Relaxed structures: I4/mmm La2O2Te(101) on Pnma MoO3(100)

3 cells of La2O2Te(101) on 6 of MoO3(100), with [1-1-1] along [010]; the film is strained by +3.1% and −1.0% in the plane and −0.4% along its normal. The learned potential PET-MAD placed the film on the substrate, for up to three pairs of terminations. DFT then relaxed up to 6 Å on each side of the interface, with the rest of the substrate held and the rest of the film rigid, and the same atoms of each slab alone.

The strained slab of I4/mmm La2O2Te(101) alone (30 La, 30 O and 15 Te atoms), relaxed in r2SCAN+rVV10:
75
Lattice="-7.3737 0 0 -3.6869 -11.7044 0 0 0 32" pbc="T T F"
La -7.069 -11.263 7.092
La -5.84 -7.362 7.092
La -4.612 -3.46 7.092
O -5.482 -9.619 7.2
O -4.253 -5.717 7.2
O -3.024 -1.816 7.2
Te -8.789 -8.627 8.194
Te -7.559 -4.726 8.195
Te -6.331 -0.824 8.195
O -6.315 -11.498 9.177
O -5.086 -7.597 9.177
O -3.857 -3.695 9.177
La -4.575 -9.898 9.422
La -3.346 -5.996 9.422
La -2.117 -2.095 9.422
La -8.025 -10.969 10.793
La -6.796 -7.068 10.793
La -5.567 -3.166 10.793
O -6.251 -9.38 11.113
O -5.023 -5.479 11.113
O -3.794 -1.577 11.113
Te -9.938 -8.302 12.087
Te -8.709 -4.4 12.087
Te -7.48 -0.499 12.087
O -7.477 -11.144 13.064
O -6.248 -7.243 13.064
O -5.019 -3.341 13.064
La -5.757 -9.539 13.437
La -4.528 -5.638 13.437
La -3.3 -1.736 13.437
La -9.185 -10.619 14.649
La -7.956 -6.718 14.649
La -6.727 -2.816 14.649
O -7.471 -9.02 15.019
O -6.242 -5.119 15.019
O -5.013 -1.217 15.019
Te -3.783 -7.95 15.995
Te -2.554 -4.049 15.995
Te -1.325 -0.147 15.995
O -8.695 -10.793 16.972
O -7.466 -6.891 16.972
O -6.237 -2.99 16.972
La -6.976 -9.188 17.345
La -5.747 -5.286 17.345
La -4.518 -1.385 17.345
La -10.403 -10.268 18.557
La -9.174 -6.366 18.557
La -7.945 -2.465 18.557
O -8.689 -8.668 18.927
O -7.46 -4.767 18.927
O -6.231 -0.866 18.927
Te -6.23 -11.5 19.903
Te -5.001 -7.598 19.903
Te -3.772 -3.697 19.903
O -9.9 -10.431 20.868
O -8.671 -6.53 20.868
O -7.442 -2.628 20.868
La -8.127 -8.841 21.177
La -6.898 -4.94 21.177
La -5.669 -1.038 21.177
La -4.202 -9.915 22.539
La -2.973 -6.013 22.539
La -1.744 -2.111 22.539
O -9.833 -8.317 22.793
O -8.604 -4.415 22.793
O -7.375 -0.514 22.793
Te -7.343 -11.18 23.799
Te -6.114 -7.279 23.799
Te -4.885 -3.377 23.799
O -3.311 -10.189 24.756
O -2.082 -6.288 24.756
O -0.853 -2.386 24.756
La -9.093 -8.543 24.884
La -7.864 -4.641 24.884
La -6.635 -0.74 24.884
